Relaxed structures from a DFT study of Ti at the coincidence interface of Ir(111) with Ti-terminated TiN(111)

They can include metastable forms and reference structures, such as a clean host or a free molecule. Learned potentials proposed many of the starting structures, and made any amorphous part.

A periodic cell (Ir95N39Ti53), relaxed in r2SCAN with the first 42 atoms held:
187
Lattice="10.8748 0 0 -5.4374 9.4178 0 5.4374 -3.1393 22.7769" pbc="T T T"
N 8.325 -2.415 18.509
N 11.258 -1.698 18.538
N 14.237 -1.001 18.509
N 6.295 -0.256 18.518
N 9.211 0.513 18.538
N 12.149 1.181 18.538
N 10.056 3.412 18.509
N 2.066 4.091 18.518
N 7.945 5.579 18.518
N -0.002 6.277 18.484
N 4.222 1.892 18.575
N 7.121 2.71 18.575
N 4.963 4.812 18.575
Ti 12.946 -2.128 19.702
Ti 5.066 -1.48 19.694
Ti 7.995 -0.733 19.702
Ti 10.873 -0.001 19.678
Ti 2.955 0.66 19.691
Ti 5.984 1.402 19.691
Ti 8.822 2.229 19.691
Ti 11.678 2.857 19.702
Ti 3.658 3.531 19.691
Ti 6.664 4.481 19.691
Ti 9.62 5.127 19.694
Ti 1.621 5.767 19.694
Ti 4.53 6.526 19.691
Ir 9.544 -0.803 21.832
Ir 12.232 -0.751 21.832
Ir 10.843 1.551 21.832
Ir -0.002 6.277 21.841
Ir 4.015 -0.765 21.875
Ir 6.721 -0.771 21.879
Ir 8.104 1.493 21.891
Ir 2.676 1.65 21.891
Ir 9.526 3.86 21.875
Ir 1.407 3.979 21.879
Ir 8.178 6.206 21.879
Ir 2.766 6.319 21.875
Ir 5.526 6.272 21.891
Ir 5.365 1.597 22.014
Ir 6.806 3.848 22.014
Ir 4.136 3.97 22.014
Ir -0.029 1.558 1.378
Ir 2.699 1.568 1.365
Ir 5.456 1.569 1.367
Ir 8.157 1.556 1.368
Ir -1.409 3.921 1.403
Ir 1.314 3.896 1.403
Ir 4.061 3.899 1.364
Ir 6.777 3.941 1.366
Ir 2.734 6.24 1.403
Ir -2.725 6.321 1.402
Ir -0.004 6.279 1.44
Ir 5.436 6.289 1.37
Ir 1.394 8.612 1.4
Ir 4.09 8.62 1.38
Ir -4.085 8.659 1.38
Ir -1.342 8.669 1.406
Ir 1.347 0.781 3.571
Ir 4.071 0.802 3.6
Ir 6.793 0.782 3.597
Ir 9.506 0.778 3.594
Ir -0.024 3.133 3.603
Ir 2.704 3.137 3.597
Ir 5.426 3.139 3.597
Ir 8.134 3.134 3.602
Ir -1.391 5.503 3.589
Ir 1.355 5.477 3.611
Ir 4.094 5.485 3.576
Ir 6.787 5.495 3.596
Ir 2.727 7.831 3.601
Ir 5.436 7.847 3.594
Ir -2.726 7.869 3.602
Ir 0 7.852 3.611
Ir 2.705 0.007 5.81
Ir 5.442 0.005 5.814
Ir 8.165 0.002 5.817
Ir 10.87 0.005 5.816
Ir 4.065 2.35 5.823
Ir 1.346 2.358 5.84
Ir 6.791 2.364 5.825
Ir 9.507 2.358 5.819
Ir -0.007 4.692 5.818
Ir 2.698 4.685 5.824
Ir 5.413 4.711 5.815
Ir 8.134 4.722 5.81
Ir -1.375 7.066 5.799
Ir 1.358 7.052 5.804
Ir 4.067 7.053 5.814
Ir 6.772 7.074 5.817
Ir 4.102 -0.762 8.008
Ir 6.827 -0.794 8.005
Ir 9.514 -0.81 8.045
Ir 12.231 -0.757 8.042
Ir 2.726 1.568 8.036
Ir 5.44 1.582 8.03
Ir 8.139 1.583 8.043
Ir 10.841 1.577 8.04
Ti 1.327 3.883 8.043
Ir 4.056 3.896 8.03
Ir 6.759 3.937 8.033
Ir 9.464 3.942 8.009
Ir 2.697 6.224 8.006
Ir -0.018 6.275 7.964
Ir 5.408 6.261 8.04
Ir 8.124 6.311 8.004
Ir 1.263 5.421 10.184
Ir -1.386 5.555 10.172
Ir 0.05 7.821 10.171
Ir 4.137 0.765 10.308
Ir 6.837 0.757 10.297
Ir -0.128 3.125 10.306
Ir 2.656 3.095 10.304
Ir 8.108 3.2 10.311
Ir 3.988 5.43 10.304
Ir 6.76 5.549 10.303
Ir 2.735 7.762 10.293
Ir -2.682 7.921 10.285
Ir 5.447 7.868 10.34
Ir 9.49 0.74 10.354
Ir 1.313 0.81 10.354
Ir 5.418 3.137 10.353
Ti 4.899 -1.413 12.497
Ti 7.922 -0.665 12.494
Ti 10.875 -0.001 12.505
Ti 2.88 0.721 12.486
Ti 5.807 1.475 12.49
Ti 8.802 2.127 12.489
Ti 0.915 2.898 12.495
Ti 3.82 3.645 12.496
Ti 6.693 4.285 12.495
Ti 9.653 4.939 12.5
Ti 1.793 5.876 12.494
Ti 4.64 6.551 12.477
Ti 7.492 7.181 12.491
N 9.601 -1.188 13.644
N 12.536 -0.52 13.645
N 10.491 1.696 13.644
N 0.477 4.603 13.617
N -1.683 6.704 13.611
N 1.22 7.519 13.609
N 4.58 0.251 13.666
N 7.512 0.997 13.674
N 2.55 2.408 13.671
N 5.439 3.137 13.702
N 8.368 3.836 13.669
N 3.373 5.322 13.669
N 6.259 6.001 13.676
Ti 6.265 -0.233 14.843
Ti 2.105 4.106 14.846
Ti 7.947 5.538 14.844
Ti 0.005 6.275 14.809
Ti 11.28 -1.7 14.866
Ti 3.333 -0.982 14.854
Ti 9.204 0.496 14.87
Ti 12.143 1.195 14.867
Ti 4.189 1.923 14.861
Ti 7.114 2.664 14.861
Ti 10.057 3.37 14.855
Ti 5.013 4.827 14.861
Ti 2.93 7.018 14.852
N 12.958 -2.188 16.086
N 5.016 -1.455 16.073
N 7.941 -0.714 16.086
N 10.875 -0.003 16.092
N 2.934 0.708 16.098
N 5.859 1.45 16.111
N 8.793 2.183 16.098
N 11.727 2.894 16.087
N 3.767 3.615 16.112
N 6.688 4.345 16.112
N 9.626 5.068 16.074
N 1.672 5.798 16.074
N 4.587 6.519 16.099
Ti 6.686 -1.927 17.324
Ti 9.606 -1.2 17.315
Ti 12.545 -0.502 17.316
Ti 4.61 0.23 17.341
Ti 7.543 0.976 17.331
Ti 10.471 1.695 17.317
Ti 2.51 2.394 17.332
Ti 8.367 3.875 17.342
Ti 0.425 4.587 17.325
Ti 3.333 5.305 17.34
Ti 6.258 6.042 17.331
Ti 9.198 6.75 17.326
Ti 5.436 3.137 17.377

A periodic cell (Ir95N39Ti53), relaxed in r2SCAN with the first 42 atoms held:
187
Lattice="10.8748 0 0 -5.4374 9.4178 0 5.4374 -3.1393 22.7769" pbc="T T T"
N 8.325 -2.415 18.509
N 11.258 -1.698 18.538
N 14.237 -1.001 18.509
N 6.295 -0.256 18.518
N 9.211 0.513 18.538
N 12.149 1.181 18.538
N 10.056 3.412 18.509
N 2.066 4.091 18.518
N 7.945 5.579 18.518
N -0.002 6.277 18.484
N 4.222 1.892 18.575
N 7.121 2.71 18.575
N 4.963 4.812 18.575
Ti 12.946 -2.128 19.702
Ti 5.066 -1.48 19.694
Ti 7.995 -0.733 19.702
Ti 10.873 -0.001 19.678
Ti 2.955 0.66 19.691
Ti 5.984 1.402 19.691
Ti 8.822 2.229 19.691
Ti 11.678 2.857 19.702
Ti 3.658 3.531 19.691
Ti 6.664 4.481 19.691
Ti 9.62 5.127 19.694
Ti 1.621 5.767 19.694
Ti 4.53 6.526 19.691
Ir 9.544 -0.803 21.832
Ir 12.232 -0.751 21.832
Ir 10.843 1.551 21.832
Ir -0.002 6.277 21.841
Ir 4.015 -0.765 21.875
Ir 6.721 -0.771 21.879
Ir 8.104 1.493 21.891
Ir 2.676 1.65 21.891
Ir 9.526 3.86 21.875
Ir 1.407 3.979 21.879
Ir 8.178 6.206 21.879
Ir 2.766 6.319 21.875
Ir 5.526 6.272 21.891
Ir 5.365 1.597 22.014
Ir 6.806 3.848 22.014
Ir 4.136 3.97 22.014
Ir -0.026 1.562 1.381
Ir 2.701 1.572 1.368
Ir 5.458 1.572 1.367
Ir 8.158 1.559 1.368
Ir -1.409 3.926 1.404
Ir 1.318 3.899 1.397
Ir 4.064 3.903 1.368
Ir 6.778 3.945 1.367
Ir 2.737 6.24 1.404
Ir -2.727 6.325 1.398
Ir -0.004 6.28 1.445
Ir 5.441 6.291 1.369
Ir 1.395 8.615 1.398
Ir 4.092 8.62 1.381
Ir -4.079 8.657 1.381
Ir -1.341 8.672 1.403
Ir 1.35 0.797 3.593
Ir 4.076 0.801 3.601
Ir 6.795 0.783 3.599
Ir 9.505 0.78 3.595
Ir -0.025 3.122 3.579
Ir 2.708 3.142 3.598
Ir 5.433 3.142 3.593
Ir 8.138 3.139 3.602
Ir -1.373 5.502 3.612
Ir 1.354 5.485 3.611
Ir 4.083 5.487 3.601
Ir 6.794 5.5 3.598
Ir 2.742 7.842 3.579
Ir 5.441 7.85 3.595
Ir -2.732 7.88 3.579
Ir 0.004 7.857 3.61
Ir 2.715 -0.001 5.812
Ir 5.449 0.006 5.813
Ir 8.164 0.002 5.809
Ir 10.869 0.004 5.822
Ir 1.345 2.347 5.811
Ir 4.073 2.348 5.825
Ir 6.798 2.365 5.824
Ir 9.512 2.365 5.812
Ir -0.014 4.719 5.821
Ir 2.707 4.696 5.814
Ir 5.423 4.717 5.825
Ir 8.139 4.729 5.814
Ir -1.357 7.072 5.822
Ir 1.351 7.057 5.82
Ir 4.065 7.067 5.812
Ir 6.785 7.081 5.81
Ir 4.11 -0.754 8.008
Ir 6.832 -0.776 7.997
Ir 9.517 -0.803 8.042
Ir 12.244 -0.761 8.044
Ir 2.728 1.573 8.045
Ir 5.455 1.581 8.03
Ir 8.145 1.591 8.044
Ir 10.843 1.582 8.043
Ir 1.333 3.893 8
Ir 4.064 3.906 8.03
Ir 6.773 3.947 8.031
Ir 9.469 3.954 8.009
Ir 2.71 6.237 8.005
Ti -0.011 6.286 7.995
Ir 5.417 6.272 8.043
Ir 8.124 6.319 7.999
Ir 1.281 5.461 10.169
Ir -1.377 5.578 10.175
Ir 0.057 7.825 10.168
Ir 1.326 0.81 10.346
Ir 4.139 0.785 10.306
Ir 6.848 0.772 10.312
Ir 9.505 0.761 10.341
Ir 2.665 3.108 10.315
Ir 5.431 3.147 10.34
Ir -0.093 3.167 10.29
Ir 8.12 3.211 10.307
Ir 4.023 5.446 10.304
Ir 6.77 5.559 10.316
Ir 2.73 7.771 10.284
Ir -2.665 7.92 10.291
Ir 5.457 7.87 10.343
Ti 4.886 -1.423 12.497
Ti 7.921 -0.665 12.494
Ti 10.874 -0.008 12.505
Ti 2.879 0.723 12.485
Ti 5.804 1.472 12.491
Ti 8.801 2.125 12.484
Ti 0.903 2.879 12.495
Ti 3.814 3.642 12.492
Ti 6.692 4.283 12.493
Ti 9.657 4.928 12.496
Ti 1.776 5.881 12.495
Ti 4.633 6.549 12.485
Ti 7.488 7.181 12.493
N 9.597 -1.188 13.645
N 12.534 -0.521 13.646
N 10.487 1.69 13.646
N 0.474 4.594 13.612
N -1.688 6.702 13.613
N 1.218 7.517 13.609
N 4.577 0.246 13.665
N 7.509 0.995 13.675
N 2.547 2.408 13.675
N 5.437 3.134 13.702
N 8.366 3.833 13.667
N 3.369 5.319 13.668
N 6.255 5.999 13.677
Ti 6.262 -0.239 14.841
Ti 2.102 4.106 14.845
Ti 7.946 5.536 14.843
Ti 0 6.272 14.806
Ti 11.276 -1.701 14.868
Ti 3.329 -0.983 14.856
Ti 9.202 0.495 14.867
Ti 12.141 1.193 14.868
Ti 4.188 1.921 14.861
Ti 7.111 2.661 14.86
Ti 10.054 3.369 14.856
Ti 5.011 4.823 14.86
Ti 2.925 7.017 14.854
N 12.956 -2.19 16.087
N 5.015 -1.457 16.073
N 7.939 -0.714 16.086
N 10.873 -0.004 16.092
N 2.933 0.707 16.099
N 5.858 1.449 16.111
N 8.791 2.182 16.098
N 11.726 2.893 16.087
N 3.766 3.614 16.112
N 6.686 4.343 16.112
N 9.625 5.067 16.074
N 1.67 5.797 16.074
N 4.584 6.517 16.099
Ti 6.684 -1.929 17.325
Ti 9.606 -1.201 17.316
Ti 12.545 -0.502 17.317
Ti 4.61 0.23 17.341
Ti 7.542 0.975 17.33
Ti 10.469 1.693 17.315
Ti 2.509 2.393 17.33
Ti 8.365 3.874 17.341
Ti 0.425 4.588 17.326
Ti 3.334 5.305 17.341
Ti 6.256 6.041 17.331
Ti 9.198 6.748 17.327
Ti 5.436 3.137 17.378

A periodic cell (Ir95N39Ti53), relaxed in r2SCAN with the first 42 atoms held:
187
Lattice="10.8748 0 0 -5.4374 9.4178 0 5.4374 -3.1393 22.7769" pbc="T T T"
N 8.325 -2.415 18.509
N 11.258 -1.698 18.538
N 14.237 -1.001 18.509
N 6.295 -0.256 18.518
N 9.211 0.513 18.538
N 12.149 1.181 18.538
N 10.056 3.412 18.509
N 2.066 4.091 18.518
N 7.945 5.579 18.518
N -0.002 6.277 18.484
N 4.222 1.892 18.575
N 7.121 2.71 18.575
N 4.963 4.812 18.575
Ti 12.946 -2.128 19.702
Ti 5.066 -1.48 19.694
Ti 7.995 -0.733 19.702
Ti 10.873 -0.001 19.678
Ti 2.955 0.66 19.691
Ti 5.984 1.402 19.691
Ti 8.822 2.229 19.691
Ti 11.678 2.857 19.702
Ti 3.658 3.531 19.691
Ti 6.664 4.481 19.691
Ti 9.62 5.127 19.694
Ti 1.621 5.767 19.694
Ti 4.53 6.526 19.691
Ir 9.544 -0.803 21.832
Ir 12.232 -0.751 21.832
Ir 10.843 1.551 21.832
Ir -0.002 6.277 21.841
Ir 4.015 -0.765 21.875
Ir 6.721 -0.771 21.879
Ir 8.104 1.493 21.891
Ir 2.676 1.65 21.891
Ir 9.526 3.86 21.875
Ir 1.407 3.979 21.879
Ir 8.178 6.206 21.879
Ir 2.766 6.319 21.875
Ir 5.526 6.272 21.891
Ir 5.365 1.597 22.014
Ir 6.806 3.848 22.014
Ir 4.136 3.97 22.014
Ir -0.029 1.565 1.376
Ir 2.697 1.576 1.365
Ir 5.456 1.576 1.363
Ir 8.157 1.564 1.364
Ir -1.41 3.929 1.402
Ir 1.315 3.904 1.399
Ir 4.061 3.908 1.366
Ir 6.776 3.95 1.363
Ir 2.736 6.248 1.403
Ir -2.729 6.33 1.409
Ir -0.004 6.285 1.44
Ir 5.438 6.298 1.366
Ir 1.394 8.619 1.397
Ir 4.091 8.627 1.378
Ir -4.085 8.665 1.377
Ir -1.345 8.677 1.401
Ir 1.344 0.808 3.585
Ir 4.074 0.815 3.591
Ir 6.793 0.796 3.594
Ir 9.502 0.789 3.59
Ir -0.028 3.143 3.596
Ir 2.707 3.149 3.599
Ir 5.428 3.15 3.588
Ir 8.132 3.144 3.596
Ir -1.381 5.51 3.602
Ir 1.357 5.493 3.605
Ir 4.079 5.494 3.594
Ir 6.786 5.508 3.59
Ir 2.727 7.848 3.598
Ir -2.727 7.883 3.595
Ir 0.002 7.871 3.605
Ir 5.433 7.862 3.588
Ir 2.707 0.006 5.782
Ir 5.442 0.026 5.809
Ir 8.162 0.021 5.811
Ir 10.866 0.019 5.82
Ir 1.347 2.36 5.814
Ir 4.07 2.366 5.82
Ir 6.788 2.38 5.817
Ir 9.504 2.374 5.816
Ir -0.034 4.728 5.774
Ir 2.707 4.702 5.811
Ir 5.433 4.733 5.79
Ir 8.129 4.738 5.808
Ir -1.381 7.093 5.792
Ir 1.358 7.074 5.8
Ir 4.067 7.073 5.816
Ir 6.773 7.09 5.806
Ir 6.826 -0.763 8.004
Ir 9.52 -0.789 8.05
Ir 4.095 -0.732 8.003
Ir 12.234 -0.742 8.035
Ir 2.72 1.587 8.039
Ir 5.448 1.6 8.028
Ir 8.14 1.605 8.045
Ir 10.838 1.593 8.047
Ir 1.323 3.907 8.029
Ir 4.069 3.915 8.049
Ir 6.761 3.958 8.028
Ir 9.465 3.968 8.007
Ir 2.701 6.249 8.01
Ir -0.028 6.303 7.956
Ir 5.41 6.278 8.036
Ir 8.113 6.335 8.005
Ti 2.644 3.148 10.126
Ir 1.259 5.497 10.161
Ir -1.391 5.598 10.174
Ir 0.041 7.864 10.17
Ir 4.13 0.825 10.306
Ir 6.843 0.794 10.309
Ir -0.11 3.172 10.305
Ir 5.44 3.16 10.348
Ir 8.118 3.24 10.315
Ir 3.977 5.438 10.312
Ir 6.748 5.576 10.312
Ir 2.74 7.786 10.283
Ir -2.686 7.969 10.295
Ir 9.51 0.777 10.353
Ir 1.328 0.853 10.354
Ir 5.456 7.899 10.363
Ti 4.909 -1.437 12.504
Ti 7.919 -0.677 12.494
Ti 10.869 -0.019 12.516
Ti 2.871 0.705 12.484
Ti 5.808 1.467 12.498
Ti 8.789 2.115 12.483
Ti 0.881 2.862 12.522
Ti 6.702 4.284 12.499
Ti 9.656 4.921 12.492
Ti 1.805 5.832 12.488
Ti 4.648 6.542 12.487
Ti 7.501 7.171 12.487
Ti 3.838 3.639 12.554
N 9.597 -1.197 13.65
N 0.478 4.586 13.62
N -1.679 6.691 13.614
N 1.227 7.497 13.606
N 12.535 -0.535 13.651
N 4.58 0.231 13.664
N 7.508 0.986 13.68
N 10.482 1.685 13.656
N 2.555 2.399 13.675
N 5.442 3.129 13.71
N 8.371 3.828 13.671
N 3.387 5.312 13.686
N 6.264 5.996 13.682
Ti 6.269 -0.245 14.846
Ti 7.951 5.534 14.846
Ti 0.008 6.263 14.81
Ti 2.931 7.004 14.849
Ti 11.28 -1.709 14.872
Ti 3.334 -0.993 14.857
Ti 9.2 0.491 14.871
Ti 12.153 1.193 14.861
Ti 4.187 1.906 14.866
Ti 7.112 2.658 14.864
Ti 10.048 3.363 14.862
Ti 2.107 4.091 14.856
Ti 5.021 4.819 14.875
N 12.959 -2.193 16.089
N 5.018 -1.463 16.074
N 7.941 -0.721 16.087
N 10.875 -0.006 16.092
N 2.934 0.701 16.101
N 5.859 1.444 16.113
N 8.79 2.177 16.102
N 11.727 2.888 16.091
N 3.768 3.608 16.116
N 6.692 4.34 16.117
N 9.627 5.063 16.077
N 1.673 5.791 16.077
N 4.588 6.516 16.103
Ti 6.686 -1.93 17.325
Ti 9.604 -1.203 17.321
Ti 12.546 -0.505 17.318
Ti 4.612 0.225 17.343
Ti 7.543 0.974 17.332
Ti 10.472 1.691 17.317
Ti 2.509 2.391 17.335
Ti 8.366 3.873 17.342
Ti 0.426 4.585 17.327
Ti 3.333 5.305 17.343
Ti 6.259 6.041 17.332
Ti 9.2 6.746 17.327
Ti 5.436 3.134 17.38

A slab (Ir95N39Ti53, net moment 8.3 μB), relaxed in r2SCAN with the first 42 atoms held:
187
Lattice="10.8748 0 0 -5.4374 9.4178 0 0 0 33.45" pbc="T T F"
N 9.21 0.513 12.511
N 1.273 1.18 12.511
N 4.221 1.892 12.548
N 7.12 2.71 12.548
N -0.82 3.412 12.482
N 2.065 4.091 12.491
N 4.962 4.812 12.548
N -2.931 5.579 12.491
N -0.003 6.277 12.458
N 2.887 7.002 12.482
N 5.82 7.72 12.511
N -2.076 8.417 12.482
N 0.857 9.162 12.491
Ti 2.953 0.66 13.664
Ti 5.983 1.402 13.664
Ti 8.821 2.228 13.664
Ti 0.802 2.857 13.676
Ti 3.657 3.531 13.664
Ti 6.663 4.481 13.664
Ti -1.256 5.127 13.667
Ti 1.619 5.767 13.667
Ti 4.529 6.525 13.664
Ti -3.367 7.29 13.676
Ti -0.372 7.937 13.667
Ti 2.556 8.684 13.676
Ti 5.435 9.417 13.651
Ir -0.034 1.551 15.805
Ir -1.351 3.859 15.848
Ir -0.003 6.277 15.814
Ir 2.764 6.319 15.848
Ir 4.106 8.614 15.805
Ir -4.081 8.667 15.805
Ir -1.423 8.653 15.848
Ir 8.103 1.493 15.865
Ir 2.675 1.649 15.865
Ir 1.406 3.979 15.853
Ir -2.698 6.206 15.853
Ir 5.525 6.271 15.865
Ir 1.283 8.647 15.853
Ir 5.364 1.596 15.988
Ir 6.804 3.847 15.988
Ir 4.135 3.97 15.988
Ti 2.924 0.725 6.503
Ti 5.852 1.449 6.508
Ti 8.779 2.172 6.503
Ti 0.834 2.896 6.502
Ti 3.762 3.621 6.508
Ti 6.687 4.345 6.508
Ti -1.259 5.067 6.502
Ti 1.672 5.795 6.502
Ti 4.598 6.518 6.503
Ti -3.351 7.243 6.502
Ti -0.423 7.97 6.503
Ti 2.506 8.693 6.502
Ti 5.434 9.417 6.499
N 4.599 0.241 7.614
N 7.526 0.969 7.614
N -0.42 1.69 7.609
N 2.51 2.411 7.614
N 5.434 3.138 7.618
N 8.36 3.863 7.614
N 0.416 4.585 7.61
N 3.343 5.31 7.614
N 6.267 6.034 7.614
N -1.678 6.76 7.61
N 1.252 7.486 7.61
N 4.178 8.21 7.609
N -3.768 8.931 7.61
Ti 9.199 0.485 8.817
Ti 1.254 1.204 8.817
Ti 4.184 1.93 8.829
Ti 7.106 2.66 8.829
Ti -0.842 3.381 8.819
Ti 2.087 4.099 8.818
Ti 5.013 4.825 8.829
Ti -2.935 5.557 8.818
Ti -0.003 6.277 8.812
Ti 2.925 6.998 8.819
Ti 5.849 7.725 8.817
Ti -2.091 8.452 8.819
Ti 0.839 9.177 8.818
N 2.929 0.716 10.066
N 5.856 1.452 10.075
N 8.783 2.179 10.066
N 0.84 2.892 10.06
N 3.763 3.615 10.075
N 6.683 4.346 10.075
N -1.259 5.07 10.054
N 1.67 5.793 10.054
N 4.589 6.518 10.066
N -3.356 7.239 10.06
N -0.421 7.968 10.054
N 2.506 8.7 10.06
N 5.434 9.416 10.063
Ti 4.613 0.233 11.319
Ti 7.543 0.978 11.312
Ti -0.409 1.695 11.296
Ti 2.509 2.391 11.312
Ti 8.36 3.878 11.319
Ti 0.422 4.586 11.309
Ti 3.33 5.301 11.318
Ti 6.251 6.044 11.312
Ti -1.68 6.753 11.309
Ti 1.249 7.492 11.309
Ti 4.168 8.217 11.297
Ti -3.768 8.919 11.297
Ti 5.434 3.137 11.352
Ir 1.343 0.805 18.11
Ir 9.502 0.764 18.111
Ir 0.006 3.152 18.119
Ir -1.343 5.48 18.135
Ir 1.358 5.517 18.136
Ir 6.836 5.472 18.147
Ir -2.713 7.832 18.114
Ir -0.025 7.835 18.137
Ir 2.698 7.847 18.114
Ir 5.458 7.848 18.119
Ir 4.028 0.778 18.156
Ir 6.761 0.757 18.154
Ir 5.435 3.146 18.195
Ir 8.177 3.104 18.156
Ir 2.712 3.185 18.151
Ir 4.093 5.531 18.152
Ir 8.143 0.004 20.327
Ir -1.349 2.339 20.346
Ir 1.359 2.352 20.343
Ir 0.008 4.705 20.345
Ir -1.372 7.056 20.345
Ir 1.356 7.073 20.345
Ir 4.082 7.081 20.347
Ir 6.79 7.062 20.344
Ir -2.73 9.417 20.33
Ir 5.435 9.413 20.335
Ir 6.796 2.344 20.367
Ir 4.068 2.357 20.366
Ir -2.711 4.694 20.354
Ir 2.725 4.728 20.354
Ir 5.443 4.705 20.351
Ir -0.022 9.414 20.357
Ir -0.001 1.553 22.58
Ir 2.71 1.563 22.58
Ir 5.435 1.565 22.58
Ir 8.161 1.563 22.58
Ir -1.361 3.919 22.573
Ir 1.359 3.92 22.573
Ir 4.075 3.928 22.58
Ir 6.796 3.926 22.58
Ir -2.731 6.282 22.575
Ir -0.002 6.28 22.567
Ir 2.727 6.286 22.574
Ir 5.435 6.29 22.582
Ir -4.089 8.627 22.581
Ir -1.368 8.629 22.573
Ir 1.361 8.631 22.573
Ir 4.085 8.63 22.582
Ir 1.351 0.763 24.786
Ir 4.073 0.78 24.781
Ir 6.798 0.781 24.781
Ir 9.524 0.764 24.786
Ir 0.001 3.131 24.779
Ir 2.718 3.137 24.773
Ir 5.436 3.14 24.782
Ir 8.155 3.136 24.776
Ir -1.366 5.494 24.776
Ir 1.363 5.498 24.776
Ir 4.087 5.509 24.782
Ir 6.783 5.508 24.783
Ir -2.742 7.847 24.782
Ir -0.004 7.847 24.772
Ir 2.736 7.85 24.783
Ti 5.434 7.846 24.859
Ir 1.365 2.359 26.946
Ir 4.07 2.355 26.943
Ir 6.802 2.356 26.944
Ir 9.511 2.36 26.946
Ir 0 4.707 26.941
Ir 2.713 4.7 26.944
Ir 8.158 4.698 26.943
Ir -1.353 7.061 26.942
Ir 1.349 7.063 26.943
Ir -0.002 9.409 26.942
Ir 5.434 4.721 26.952
Ir 4.092 7.072 26.962
Ir 6.777 7.069 26.961
Ir -2.734 9.407 26.953
Ir 2.729 9.411 26.953
Ir 5.436 9.395 26.964
